Relaxed point defects in Cu3PSe2S2 (Pmn21)

Each is one defect in a periodic cell, named by the atoms that it adds and removes. Nearby atoms may have rearranged, and its site needn't be the most stable one. Unless it was free, the lattice is the bulk crystal's, which may come from another functional.

Ti in place of one Cu atom (Cu23P8S16Se16Ti, charge -3), loosely relaxed in r2SCAN:
64
Lattice="7.3707 6.5095 -6.2376 7.3707 -6.5095 -6.2376 -7.3707 6.5095 -6.2376" pbc="T T T"
P 7.348 5.309 -15.644
Cu 3.761 5.161 -15.412
S 5.705 4.039 -15.07
S 9.061 4.145 -15.086
Se 3.701 7.515 -14.825
Cu 5.539 4.173 -12.804
Cu 9.091 4.211 -12.834
Cu 1.965 10.788 -12.791
Cu 7.485 0.912 -12.634
P 3.764 1.248 -12.588
Cu 1.662 4.427 -12.642
P 3.669 7.642 -12.559
P 11.063 1.22 -12.544
Cu -0.136 1.01 -12.24
S 5.646 2.06 -11.967
S 9.29 2.143 -11.909
S 1.942 8.668 -11.948
Se 3.689 5.525 -11.825
Se -0.229 5.557 -11.787
Se 7.338 5.405 -11.726
Se 0.062 11.712 -11.713
Se 11.306 -0.769 -11.576
S 1.389 2.487 -11.552
Cu 5.38 2.173 -9.722
Cu -1.609 8.445 -9.698
Cu 1.772 8.549 -9.708
Cu 9.235 2.131 -9.648
Cu -1.911 2.28 -9.611
P -0.182 4.956 -9.585
P 7.364 -1.189 -9.471
Cu 3.553 -1.116 -9.481
P 7.431 5.242 -9.465
Cu 4.017 5.665 -9.478
Ti 1.463 2.902 -9.356
S 5.626 -2.168 -8.846
Se 7.303 0.935 -8.778
S 5.721 4.272 -8.809
S 9.158 4.257 -8.822
S -2.07 4.42 -8.819
Se 0.117 7.102 -8.77
S 9.05 -2.211 -8.66
Se 3.467 1.166 -8.727
Se -3.587 7.661 -8.631
Se 3.776 7.843 -8.564
S 2.531 4.539 -8.286
Se -0.084 1.602 -8.225
Cu 5.47 -2.207 -6.61
Cu -1.838 4.273 -6.563
Cu 5.54 4.273 -6.554
P 3.606 1.193 -6.363
Cu 7.304 1.257 -6.384
Cu 2.236 4.296 -6.128
Cu -0.055 1.284 -5.884
Se 3.574 -0.931 -5.724
S 5.334 2.208 -5.693
S 5.365 -4.239 -5.627
Se -3.606 5.577 -5.633
S -2.119 2.232 -5.507
Se 0.112 5.208 -5.481
S 2.023 2.18 -5.422
Cu 3.514 -0.997 -3.333
Cu -1.571 2.169 -3.309
Cu 1.807 2.183 -3.168
Se 0.067 0.775 -2.283

Ti in place of one Cu atom (Cu23P8S16Se16Ti, charge -2, atomic moments summing to 0.8 μB), loosely relaxed in r2SCAN:
64
Lattice="7.3707 6.5095 -6.2376 7.3707 -6.5095 -6.2376 -7.3707 6.5095 -6.2376" pbc="T T T"
P 7.357 5.322 -15.618
Cu 3.775 5.171 -15.4
S 5.717 4.046 -15.055
S 9.065 4.156 -15.067
Se 3.7 7.516 -14.802
Cu 5.528 4.189 -12.795
Cu 9.101 4.214 -12.817
Cu 1.953 10.791 -12.775
Cu 7.453 0.97 -12.619
P 3.787 1.183 -12.599
Cu 1.7 4.421 -12.624
P 11.064 1.217 -12.528
P 3.671 7.663 -12.544
Cu -0.093 1.054 -12.285
S 5.573 2.089 -11.922
S 9.289 2.155 -11.879
S 1.942 8.68 -11.917
Se -0.21 5.531 -11.78
Se 3.698 5.556 -11.8
Se 7.339 5.408 -11.728
Se 0.075 11.759 -11.687
Se 11.303 -0.776 -11.565
S 1.562 2.424 -11.629
Cu 5.413 2.203 -9.666
Cu -1.574 8.458 -9.713
Cu 1.734 8.552 -9.671
Cu 9.253 2.159 -9.613
Cu -1.949 2.285 -9.599
P -0.163 4.942 -9.584
Cu 3.561 -1.12 -9.453
P 7.441 5.275 -9.461
P 7.366 -1.179 -9.45
Ti 1.547 2.911 -9.398
Cu 4.022 5.671 -9.447
S 5.623 -2.158 -8.833
Se 7.325 0.943 -8.75
S 5.74 4.302 -8.784
S 9.164 4.285 -8.803
S -2.056 4.416 -8.807
Se 3.498 1.171 -8.694
Se 0.106 7.091 -8.743
S 9.056 -2.198 -8.65
Se -3.561 7.669 -8.606
Se 3.76 7.849 -8.547
Se -0.048 1.636 -8.31
S 2.531 4.543 -8.261
Cu 5.468 -2.213 -6.599
Cu -1.84 4.269 -6.557
Cu 5.57 4.299 -6.528
P 3.612 1.205 -6.35
Cu 7.305 1.245 -6.346
Cu 2.194 4.323 -6.104
Cu -0.045 1.265 -5.986
Se 3.584 -0.914 -5.704
S 5.339 2.225 -5.689
S 5.368 -4.24 -5.614
Se -3.61 5.573 -5.609
S -2.087 2.237 -5.52
Se 0.086 5.254 -5.463
S 2.009 2.187 -5.434
Cu 3.53 -0.99 -3.319
Cu -1.615 2.191 -3.311
Cu 1.853 2.202 -3.181
Se 0.072 0.822 -2.309

Co in place of one Cu atom (CoCu23P8S16Se16, charge +2, atomic moments summing to 1.9 μB), loosely relaxed in r2SCAN:
64
Lattice="7.3707 6.5095 -6.2376 7.3707 -6.5095 -6.2376 -7.3707 6.5095 -6.2376" pbc="T T T"
P 7.386 5.275 -15.672
Cu 3.685 5.417 -15.587
S 5.66 4.316 -14.969
S 9.109 4.315 -14.965
Se 3.688 7.675 -14.799
Cu 1.866 4.297 -12.702
Cu 5.477 4.313 -12.704
Cu 9.237 4.296 -12.701
Cu 1.872 10.797 -12.716
Cu -0.003 1.1 -12.47
Cu 7.381 1.086 -12.482
P 3.701 1.183 -12.535
P 11.049 1.188 -12.542
P 3.684 7.701 -12.544
S 5.419 2.196 -11.867
S 9.328 2.189 -11.852
S 1.96 8.695 -11.851
S 1.95 2.194 -11.819
Se 3.673 5.599 -11.769
Se -0.012 5.344 -11.688
Se 7.364 5.344 -11.676
Se 0 11.853 -11.689
Cu -1.812 2.223 -9.598
Cu 5.585 2.219 -9.621
Cu 9.186 2.212 -9.597
Cu -1.817 8.722 -9.602
Cu 1.828 8.722 -9.594
Co 1.785 2.158 -9.507
P 7.367 -1.189 -9.415
Cu 3.681 -1.068 -9.381
P -0.031 5.327 -9.428
P 7.376 5.323 -9.407
Cu 3.677 5.406 -9.344
S 5.633 -2.185 -8.743
S 9.089 -2.192 -8.728
Se 7.374 0.91 -8.665
S -1.738 4.325 -8.736
S 1.724 4.306 -8.739
S 5.654 4.318 -8.736
S 9.098 4.316 -8.737
Se 0.006 7.417 -8.665
Se -0.042 0.898 -8.644
Se 3.721 1.181 -8.56
Se 3.686 7.664 -8.56
Se -3.692 7.682 -8.545
Cu 5.483 -2.209 -6.48
Cu -1.871 4.29 -6.472
Cu 1.889 4.308 -6.475
Cu 5.491 4.298 -6.479
P 3.674 1.198 -6.268
Cu -0.005 1.098 -6.213
Cu 7.374 1.09 -6.249
S 5.403 -4.317 -5.62
S -1.967 2.192 -5.608
S 1.95 2.203 -5.613
S 5.413 2.19 -5.624
Se -3.689 5.592 -5.552
Se 3.68 -0.91 -5.545
Se 3.692 5.601 -5.529
Se 0.002 5.341 -5.443
Cu 1.803 2.22 -3.353
Cu -1.818 2.216 -3.349
Cu 3.668 -1.085 -3.123
Se -0.001 0.912 -2.418

Co in place of one Cu atom (CoCu23P8S16Se16, charge +4, atomic moments summing to 3.6 μB), loosely relaxed in r2SCAN:
64
Lattice="7.3707 6.5095 -6.2376 7.3707 -6.5095 -6.2376 -7.3707 6.5095 -6.2376" pbc="T T T"
P 7.369 5.321 -15.644
S 5.653 4.323 -14.978
S 9.085 4.322 -14.978
Se 3.69 7.68 -14.815
Cu 1.875 4.301 -12.698
Cu 5.481 4.307 -12.703
Cu 9.257 4.308 -12.703
Cu 1.903 10.812 -12.705
P 3.712 1.174 -12.561
P 11.026 1.174 -12.561
P 3.681 7.706 -12.551
Cu 7.369 1.09 -12.48
Co -0.001 1.07 -12.44
S 1.956 2.188 -11.851
S 5.402 2.193 -11.853
S 9.336 2.193 -11.853
S 1.959 8.698 -11.855
Se 3.677 5.589 -11.772
Se 7.369 5.341 -11.687
Se -0.002 5.351 -11.693
Se -0.001 11.836 -11.715
Cu -1.781 2.199 -9.59
Cu 1.777 2.2 -9.591
Cu 5.568 2.195 -9.585
Cu 9.168 2.196 -9.585
Cu -1.802 8.715 -9.592
Cu 1.796 8.715 -9.592
P 7.369 -1.196 -9.427
Cu 3.687 -1.086 -9.355
Cu 11.052 -1.085 -9.355
P -0.002 5.321 -9.42
P 7.368 5.298 -9.416
Cu 3.682 5.41 -9.369
S 5.65 -2.187 -8.736
S 9.088 -2.187 -8.736
S -1.719 4.319 -8.742
S 1.716 4.319 -8.741
S 5.651 4.316 -8.736
S 9.087 4.317 -8.736
Se -0.002 0.913 -8.627
Se 7.368 0.914 -8.65
Se 3.676 1.17 -8.578
Se -0.002 7.426 -8.649
Se -3.683 7.668 -8.579
Se 3.678 7.668 -8.579
Cu 5.492 -2.21 -6.46
Cu -1.873 4.292 -6.473
Cu 1.869 4.294 -6.472
Cu 5.464 4.302 -6.467
P 3.685 1.196 -6.313
Cu -0.001 1.095 -6.212
Cu 7.369 1.093 -6.241
S 5.413 -4.322 -5.613
S -1.969 2.187 -5.612
S 1.966 2.187 -5.612
S 5.408 2.189 -5.616
Se 3.691 -0.92 -5.535
Se -0.002 5.349 -5.456
Se -3.672 5.587 -5.531
Se 3.667 5.588 -5.531
Cu -1.81 2.208 -3.347
Cu 1.804 2.209 -3.347
Cu 3.686 -1.1 -3.131
Se -0.002 0.918 -2.399

Co in place of one Cu atom (CoCu23P8S16Se16, atomic moments summing to 1.9 μB), loosely relaxed in r2SCAN:
64
Lattice="7.3707 6.5095 -6.2376 7.3707 -6.5095 -6.2376 -7.3707 6.5095 -6.2376" pbc="T T T"
P 7.378 5.304 -15.669
S 5.644 4.334 -14.966
S 9.103 4.316 -14.97
Se 3.7 7.669 -14.78
Cu 1.84 4.266 -12.691
Cu 5.495 4.289 -12.714
Cu 9.229 4.281 -12.719
Cu 1.874 10.792 -12.724
P 3.73 1.155 -12.569
Cu 0.005 1.105 -12.477
Cu 7.387 1.088 -12.496
P 11.058 1.188 -12.529
P 3.69 7.693 -12.531
S 1.99 2.151 -11.859
S 5.429 2.183 -11.864
S 9.334 2.187 -11.84
Se 3.672 5.597 -11.778
S 1.966 8.695 -11.849
Se 7.365 5.348 -11.669
Se -0.018 5.356 -11.66
Se 0.009 11.858 -11.677
Cu -1.779 2.207 -9.572
Cu 5.529 2.207 -9.609
Cu 9.194 2.206 -9.586
Co 1.714 2.254 -9.614
Cu -1.807 8.744 -9.593
Cu 1.844 8.731 -9.598
P 7.355 -1.189 -9.403
Cu 11.039 -1.091 -9.362
Cu 3.673 -1.049 -9.38
P -0.032 5.328 -9.41
P 7.366 5.319 -9.419
Cu 3.65 5.381 -9.353
S 5.62 -2.178 -8.728
S 9.082 -2.188 -8.709
Se 7.357 0.91 -8.666
S -1.75 4.329 -8.733
S 1.702 4.305 -8.674
S 5.651 4.309 -8.735
S 9.093 4.316 -8.736
Se 0.015 7.42 -8.666
Se 0.021 0.925 -8.632
Se 3.622 1.222 -8.61
Se -3.673 7.668 -8.579
Se 3.69 7.642 -8.54
Cu 5.493 -2.224 -6.473
Cu -1.84 4.267 -6.481
Cu 5.524 4.275 -6.487
Cu 1.888 4.311 -6.435
Cu 7.371 1.098 -6.253
P 3.671 1.211 -6.303
Cu 0.006 1.101 -6.222
S 5.407 -4.318 -5.598
Se 3.675 -0.891 -5.572
S -1.963 2.184 -5.591
S 1.958 2.202 -5.589
S 5.411 2.188 -5.611
Se -3.667 5.58 -5.562
Se 3.712 5.605 -5.536
Se 0.001 5.352 -5.414
Cu -1.829 2.223 -3.337
Cu 1.82 2.228 -3.344
Cu 3.662 -1.094 -3.153
Se 0.001 0.905 -2.424

Co in place of one Cu atom (CoCu23P8S16Se16, charge -2, atomic moments summing to 1.9 μB), loosely relaxed in r2SCAN:
64
Lattice="7.3707 6.5095 -6.2376 7.3707 -6.5095 -6.2376 -7.3707 6.5095 -6.2376" pbc="T T T"
P 7.368 5.326 -15.67
S 5.652 4.319 -14.957
S 9.086 4.321 -14.956
Se 3.684 7.668 -14.825
Cu 1.803 4.243 -12.7
Cu 5.523 4.265 -12.698
Cu 9.208 4.269 -12.698
Cu 1.864 10.826 -12.728
P 3.681 7.676 -12.563
Cu 7.372 0.97 -12.541
Co -0.002 1.143 -12.467
P 3.761 1.286 -12.476
P 10.978 1.284 -12.478
Cu -0.001 7.689 -12.437
S 1.983 8.719 -11.858
S 1.779 2.187 -11.814
S 5.645 2.179 -11.833
S 9.099 2.18 -11.835
Se 3.665 5.557 -11.817
Se -0.002 11.891 -11.758
Se -0.004 5.431 -11.673
Se 7.366 5.397 -11.672
Cu -1.78 2.217 -9.58
Cu 1.774 2.22 -9.579
Cu 5.601 2.205 -9.587
Cu 9.138 2.207 -9.589
Cu -1.858 8.743 -9.603
Cu 1.851 8.747 -9.604
P 7.369 -1.209 -9.421
Cu 3.684 -1.112 -9.403
Cu 11.055 -1.113 -9.402
P -0.002 5.33 -9.432
P 7.369 5.332 -9.43
Cu 3.682 5.409 -9.405
S 5.65 -2.208 -8.72
S 9.088 -2.209 -8.719
S -1.715 4.324 -8.726
S 1.712 4.325 -8.724
S 5.652 4.316 -8.743
S 9.086 4.317 -8.741
Se -0.002 7.421 -8.689
Se -0.002 0.874 -8.594
Se 7.371 0.863 -8.605
Se 3.681 1.159 -8.587
Se -3.672 7.639 -8.554
Se 3.666 7.64 -8.555
Cu 5.56 -2.267 -6.463
Cu -1.907 4.284 -6.48
Cu 1.905 4.287 -6.477
Cu 5.505 4.314 -6.492
P 3.687 1.165 -6.326
Cu -0.002 1.14 -6.198
S 5.587 -4.323 -5.577
Se 3.698 -0.954 -5.58
S -1.984 2.182 -5.599
S 1.982 2.181 -5.602
S 5.386 2.21 -5.618
Se -3.687 5.609 -5.557
Se 3.686 5.609 -5.556
Se -0.002 5.266 -5.446
Cu -1.843 2.196 -3.344
Cu 1.84 2.198 -3.347
Cu 3.686 -1.1 -3.167
Se -0.001 0.908 -2.394

Co in place of one Cu atom (CoCu23P8S16Se16, charge -1, atomic moments summing to 1.2 μB), loosely relaxed in r2SCAN:
64
Lattice="7.3707 6.5095 -6.2376 7.3707 -6.5095 -6.2376 -7.3707 6.5095 -6.2376" pbc="T T T"
P 7.372 5.344 -15.656
S 9.09 4.311 -14.962
S 5.625 4.365 -14.954
Se 3.705 7.677 -14.781
Cu 1.853 4.292 -12.701
Cu 5.496 4.28 -12.706
Cu 9.227 4.28 -12.714
Cu 1.876 10.8 -12.717
Cu 7.383 1.084 -12.507
P 3.671 1.191 -12.536
P 11.057 1.185 -12.528
P 3.694 7.696 -12.53
S 5.434 2.175 -11.866
S 1.878 2.222 -11.789
S 9.327 2.179 -11.841
Se 3.672 5.602 -11.77
S 1.969 8.698 -11.849
Se -0.03 5.371 -11.679
Se 7.36 5.36 -11.674
Se 0.007 11.856 -11.67
Cu -1.777 2.219 -9.581
Cu 5.517 2.217 -9.613
Cu 9.19 2.202 -9.586
Co 1.877 2.258 -9.617
Cu 1.843 8.731 -9.599
Cu -1.828 8.78 -9.557
P 7.357 -1.191 -9.407
Cu 3.669 -1.111 -9.393
Cu 11.023 -1.088 -9.371
P -0.017 5.336 -9.427
P 7.358 5.319 -9.416
Cu 3.624 5.356 -9.345
S 5.633 -2.19 -8.722
S 9.086 -2.19 -8.715
Se 7.352 0.909 -8.664
Se 0.081 0.986 -8.69
S 1.696 4.236 -8.702
S -1.744 4.34 -8.737
S 5.638 4.309 -8.729
S 9.083 4.31 -8.729
Se -0.002 7.442 -8.673
Se 3.641 1.157 -8.637
Se -3.672 7.665 -8.565
Se 3.685 7.632 -8.545
Cu 5.475 -2.224 -6.467
Cu -1.834 4.269 -6.489
Cu 1.881 4.286 -6.465
Cu 5.526 4.268 -6.477
Cu 0.026 1.099 -6.286
P 3.701 1.196 -6.299
Cu 7.363 -5.412 -6.231
Cu 7.367 1.112 -6.248
S 5.406 -4.324 -5.601
S -1.948 2.177 -5.601
S 1.975 2.188 -5.588
S 5.427 2.197 -5.571
Se -3.662 5.575 -5.565
Se 3.671 -0.908 -5.539
Se 3.701 5.597 -5.545
Se 0.01 5.347 -5.427
Cu -1.828 2.215 -3.345
Cu 1.833 2.22 -3.344
Cu 3.656 -1.1 -3.126
Se 0.005 0.901 -2.419

Co in place of one Cu atom (CoCu23P8S16Se16, charge +1, atomic moments summing to 2.8 μB), loosely relaxed in r2SCAN:
64
Lattice="7.3707 6.5095 -6.2376 7.3707 -6.5095 -6.2376 -7.3707 6.5095 -6.2376" pbc="T T T"
P 7.383 5.284 -15.674
S 5.66 4.327 -14.961
S 9.106 4.323 -14.965
Se 3.685 7.665 -14.793
Cu 1.834 4.266 -12.703
Cu 5.486 4.295 -12.708
Cu 9.217 4.285 -12.712
Cu 1.867 10.794 -12.721
Cu 0.007 1.11 -12.476
Cu 7.379 1.096 -12.49
P 3.706 1.171 -12.538
P 11.051 1.18 -12.539
P 3.68 7.692 -12.536
S 5.414 2.189 -11.856
S 9.333 2.19 -11.851
S 1.96 8.699 -11.851
S 1.959 2.185 -11.807
Se 3.665 5.594 -11.783
Se -0.022 5.358 -11.676
Se 7.359 5.352 -11.668
Se 0.005 11.859 -11.677
Cu -1.828 2.231 -9.594
Cu 5.584 2.226 -9.611
Cu 9.196 2.222 -9.598
Cu -1.818 8.737 -9.595
Cu 1.829 8.732 -9.596
Co 1.787 2.171 -9.496
P 7.37 -1.187 -9.427
Cu 3.688 -1.076 -9.387
Cu 11.053 -1.096 -9.372
P -0.033 5.336 -9.435
P 7.373 5.33 -9.418
Cu 3.671 5.41 -9.364
S 5.642 -2.184 -8.74
S 9.085 -2.187 -8.718
Se 7.381 0.913 -8.663
S -1.735 4.331 -8.735
S 1.727 4.308 -8.727
S 5.655 4.325 -8.732
S 9.092 4.322 -8.734
Se 0.007 7.419 -8.664
Se -0.04 0.911 -8.638
Se 3.717 1.172 -8.57
Se 3.685 7.662 -8.553
Se -3.685 7.68 -8.542
Cu 5.491 -2.223 -6.49
Cu -1.847 4.272 -6.483
Cu 1.875 4.281 -6.479
Cu 5.508 4.287 -6.484
Cu 7.371 1.105 -6.257
P 3.683 1.184 -6.277
Cu 0.002 1.106 -6.217
S 5.397 -4.316 -5.615
S -1.971 2.187 -5.603
S 1.968 2.191 -5.598
S 5.403 2.193 -5.608
Se -3.675 5.589 -5.553
Se 3.674 -0.911 -5.543
Se 3.689 5.594 -5.543
Se 0.002 5.35 -5.438
Cu -1.821 2.221 -3.35
Cu 1.81 2.228 -3.345
Cu 3.665 -1.083 -3.131
Se -0.001 0.914 -2.414

Mn in place of one Cu atom (Cu23MnP8S16Se16, charge +4, atomic moments summing to 3.7 μB), loosely relaxed in r2SCAN:
64
Lattice="7.3707 6.5095 -6.2376 7.3707 -6.5095 -6.2376 -7.3707 6.5095 -6.2376" pbc="T T T"
P 7.369 5.289 -15.619
Cu 3.685 5.42 -15.587
S 5.642 4.305 -14.964
S 9.097 4.304 -14.963
Se 3.67 7.671 -14.805
Cu 1.887 4.343 -12.717
Cu 5.49 4.306 -12.7
Cu 9.246 4.307 -12.699
Cu 1.924 10.805 -12.727
P 3.766 1.18 -12.551
P 10.973 1.179 -12.551
Cu 7.369 1.066 -12.489
P 3.686 7.702 -12.54
Mn -0.001 1.123 -12.414
S 5.456 2.191 -11.852
S 9.283 2.19 -11.854
S 1.964 8.694 -11.86
S 2.09 2.254 -11.816
Se 3.693 5.599 -11.77
Se -0.002 5.343 -11.691
Se 7.368 5.355 -11.688
Se -0.002 11.727 -11.66
Cu -1.805 2.203 -9.56
Cu 1.799 2.203 -9.561
Cu 5.581 2.196 -9.58
Cu 9.156 2.197 -9.581
Cu -1.796 8.707 -9.596
Cu 1.791 8.707 -9.597
P 7.369 -1.202 -9.43
P -0.002 5.305 -9.426
P 7.369 5.27 -9.434
Cu 3.676 5.422 -9.367
Cu 3.683 -1.089 -9.35
S 5.645 -2.189 -8.737
S 9.093 -2.189 -8.736
Se -0.002 0.908 -8.658
S -1.726 4.322 -8.735
S 1.722 4.322 -8.734
S 5.637 4.316 -8.743
S 9.101 4.315 -8.742
Se -0.002 7.412 -8.66
Se 7.369 0.904 -8.646
Se 3.696 1.161 -8.567
Se -3.667 7.666 -8.574
Se 3.663 7.666 -8.574
Cu 5.479 -2.167 -6.479
Cu -1.877 4.292 -6.476
Cu 1.872 4.293 -6.475
Cu 5.442 4.295 -6.49
P 3.682 1.193 -6.302
Cu -0.002 1.104 -6.243
Cu 7.369 1.094 -6.239
S 5.279 -4.256 -5.577
S -1.962 2.186 -5.621
S 1.959 2.186 -5.623
S 5.405 2.186 -5.621
Se 3.674 -0.911 -5.533
Se -0.002 5.332 -5.451
Se -3.665 5.596 -5.536
Se 3.661 5.596 -5.536
Cu -1.846 2.22 -3.359
Cu 1.841 2.221 -3.361
Cu 3.69 -1.088 -3.129
Se -0.002 0.912 -2.514

Mn in place of one Cu atom (Cu23MnP8S16Se16, charge +2, atomic moments summing to 3.7 μB), loosely relaxed in r2SCAN:
64
Lattice="7.3707 6.5095 -6.2376 7.3707 -6.5095 -6.2376 -7.3707 6.5095 -6.2376" pbc="T T T"
P 7.369 5.291 -15.613
Cu 3.683 5.418 -15.59
S 5.637 4.303 -14.963
S 9.1 4.303 -14.962
Se 3.677 7.668 -14.791
Cu 1.875 4.337 -12.72
Cu 5.498 4.298 -12.706
Cu 9.24 4.3 -12.704
Cu 1.922 10.8 -12.733
P 3.764 1.174 -12.554
P 10.974 1.174 -12.554
Cu 7.369 1.07 -12.499
P 3.689 7.701 -12.54
Mn -0.002 1.114 -12.404
S 5.457 2.191 -11.851
S 9.282 2.191 -11.853
S 1.963 8.696 -11.858
S 2.081 2.259 -11.813
Se 3.693 5.605 -11.778
Se -0.002 5.351 -11.682
Se 7.368 5.355 -11.674
Se -0.002 11.715 -11.651
Cu -1.805 2.205 -9.571
Cu 1.801 2.207 -9.572
Cu 5.559 2.198 -9.593
Cu 9.178 2.2 -9.595
Cu -1.817 8.717 -9.605
Cu 1.81 8.718 -9.606
P 7.369 -1.184 -9.428
Cu 3.685 -1.092 -9.352
P -0.002 5.321 -9.42
P 7.369 5.271 -9.424
Cu 3.674 5.408 -9.366
S 5.646 -2.185 -8.737
S 9.092 -2.185 -8.735
Se -0.001 0.895 -8.66
Se 7.37 0.904 -8.657
S -1.724 4.318 -8.732
S 1.72 4.318 -8.731
S 5.633 4.307 -8.743
S 9.105 4.307 -8.741
Se -0.002 7.412 -8.671
Se 3.689 1.159 -8.553
Se -3.675 7.664 -8.561
Se 3.668 7.663 -8.562
Cu 5.492 -2.174 -6.484
Cu -1.872 4.287 -6.48
Cu 1.867 4.289 -6.479
Cu 5.445 4.29 -6.497
P 3.679 1.192 -6.301
Cu -0.002 1.106 -6.229
Cu 7.369 1.099 -6.241
S 5.286 -4.25 -5.574
S -1.957 2.191 -5.616
S 1.954 2.191 -5.618
S 5.405 2.188 -5.619
Se 3.676 -0.904 -5.541
Se -3.671 5.605 -5.537
Se 3.668 5.606 -5.537
Se -0.002 5.333 -5.445
Cu -1.847 2.232 -3.363
Cu 1.84 2.233 -3.365
Cu 3.694 -1.1 -3.128
Se -0.002 0.899 -2.508

Mn in place of one Cu atom (Cu23MnP8S16Se16, atomic moments summing to 3.9 μB), loosely relaxed in r2SCAN:
64
Lattice="7.3707 6.5095 -6.2376 7.3707 -6.5095 -6.2376 -7.3707 6.5095 -6.2376" pbc="T T T"
P 7.369 5.283 -15.598
S 5.622 4.296 -14.959
S 9.117 4.296 -14.956
Se 3.688 7.67 -14.788
Cu 1.845 4.323 -12.721
Cu 5.498 4.277 -12.707
Cu 9.24 4.279 -12.705
Cu 1.905 10.787 -12.739
Cu 7.369 1.08 -12.503
P 3.724 1.196 -12.539
P 11.013 1.196 -12.539
P 3.691 7.695 -12.54
Mn -0.002 1.093 -12.431
S 5.459 2.18 -11.851
S 9.279 2.18 -11.853
S 1.964 2.265 -11.801
Se 3.683 5.6 -11.793
S 1.971 8.7 -11.849
Se -0.002 5.397 -11.66
Se 7.368 5.351 -11.685
Se -0.002 11.729 -11.649
Cu -1.798 2.229 -9.569
Cu 1.792 2.231 -9.57
Cu 5.549 2.198 -9.604
Cu 9.186 2.2 -9.605
Cu -1.832 8.719 -9.603
Cu 1.827 8.721 -9.604
P 7.369 -1.181 -9.417
Cu 3.682 -1.093 -9.378
Cu 11.057 -1.092 -9.378
P -0.002 5.333 -9.415
P 7.369 5.276 -9.441
Cu 3.68 5.394 -9.38
S 5.644 -2.177 -8.73
S 9.095 -2.177 -8.729
Se -0.002 0.893 -8.662
Se 7.369 0.909 -8.659
S -1.72 4.332 -8.721
S 1.717 4.331 -8.718
S 5.637 4.302 -8.747
S 9.101 4.302 -8.745
Se -0.001 7.424 -8.672
Se 3.676 1.16 -8.551
Se -3.677 7.644 -8.556
Se 3.671 7.643 -8.557
Cu 5.522 -2.188 -6.485
Cu -1.858 4.274 -6.474
Cu 1.854 4.277 -6.471
Cu 5.462 4.276 -6.504
Cu -0.002 1.097 -6.252
P 3.676 1.186 -6.302
Cu 7.369 1.132 -6.245
S 5.403 -4.244 -5.562
Se 3.685 -0.909 -5.555
S -1.955 2.182 -5.605
S 1.952 2.182 -5.608
S 5.397 2.191 -5.61
Se -3.671 5.597 -5.548
Se 3.67 5.598 -5.548
Se -0.002 5.345 -5.428
Cu -1.856 2.24 -3.353
Cu 1.85 2.241 -3.355
Cu 3.688 -1.115 -3.142
Se -0.002 0.905 -2.508

Mn in place of one Cu atom (Cu23MnP8S16Se16, charge -2, atomic moments summing to 3.8 μB), loosely relaxed in r2SCAN:
64
Lattice="7.3707 6.5095 -6.2376 7.3707 -6.5095 -6.2376 -7.3707 6.5095 -6.2376" pbc="T T T"
P 7.369 5.296 -15.827
Cu 3.766 5.371 -15.543
S 5.692 4.328 -14.868
S 9.047 4.327 -14.867
Se 3.716 7.637 -14.784
Cu 2.057 10.689 -12.823
Cu 1.86 4.312 -12.693
Cu 5.616 4.293 -12.613
Cu 9.123 4.292 -12.613
Cu 7.369 1.034 -12.521
P 3.754 1.164 -12.536
P 10.983 1.162 -12.536
P 3.663 7.688 -12.543
S 5.462 2.155 -11.858
S 9.276 2.154 -11.859
S 2.076 2.249 -11.767
Se 3.702 5.605 -11.791
S 1.958 8.708 -11.818
Se -0.002 5.37 -11.649
Se 7.369 5.327 -11.45
Cu 5.526 2.125 -9.617
Cu 9.211 2.126 -9.62
Cu -1.848 8.79 -9.564
Cu 1.845 8.79 -9.566
Cu -1.736 2.193 -9.531
Cu 1.73 2.196 -9.533
P 7.369 -1.172 -9.404
P -0.002 5.322 -9.384
Cu -3.604 5.411 -9.411
Cu 3.601 5.408 -9.411
Cu 3.602 -1.139 -9.305
P 7.369 5.317 -8.955
S 5.397 4.21 -8.832
S 9.343 4.21 -8.831
S 5.624 -2.125 -8.704
S 9.114 -2.124 -8.702
Se 7.369 0.931 -8.658
S -1.723 4.324 -8.713
S 1.72 4.323 -8.71
Se -0.001 7.429 -8.686
Se -0.002 0.846 -8.583
Se -3.676 7.644 -8.555
Se 3.672 7.643 -8.555
Se 3.649 1.128 -8.546
Cu 5.313 4.178 -6.586
Cu 5.506 -2.199 -6.457
Cu -1.923 4.293 -6.46
Cu 1.917 4.292 -6.457
Mn 7.367 -5.253 -6.352
Se 7.369 5.346 -6.399
P 3.704 1.179 -6.305
Cu -0.004 0.976 -6.173
Cu 7.369 1.127 -6.237
Se 3.666 -0.904 -5.554
S -1.986 2.178 -5.628
S 1.982 2.176 -5.63
S 5.41 2.199 -5.578
S 5.289 -4.26 -5.527
Se -3.719 5.601 -5.477
Se 3.716 5.599 -5.477
Se -0.003 5.302 -5.422
Cu -1.942 2.324 -3.394
Cu 1.936 2.326 -3.395
Se -0.002 1.212 -2.586
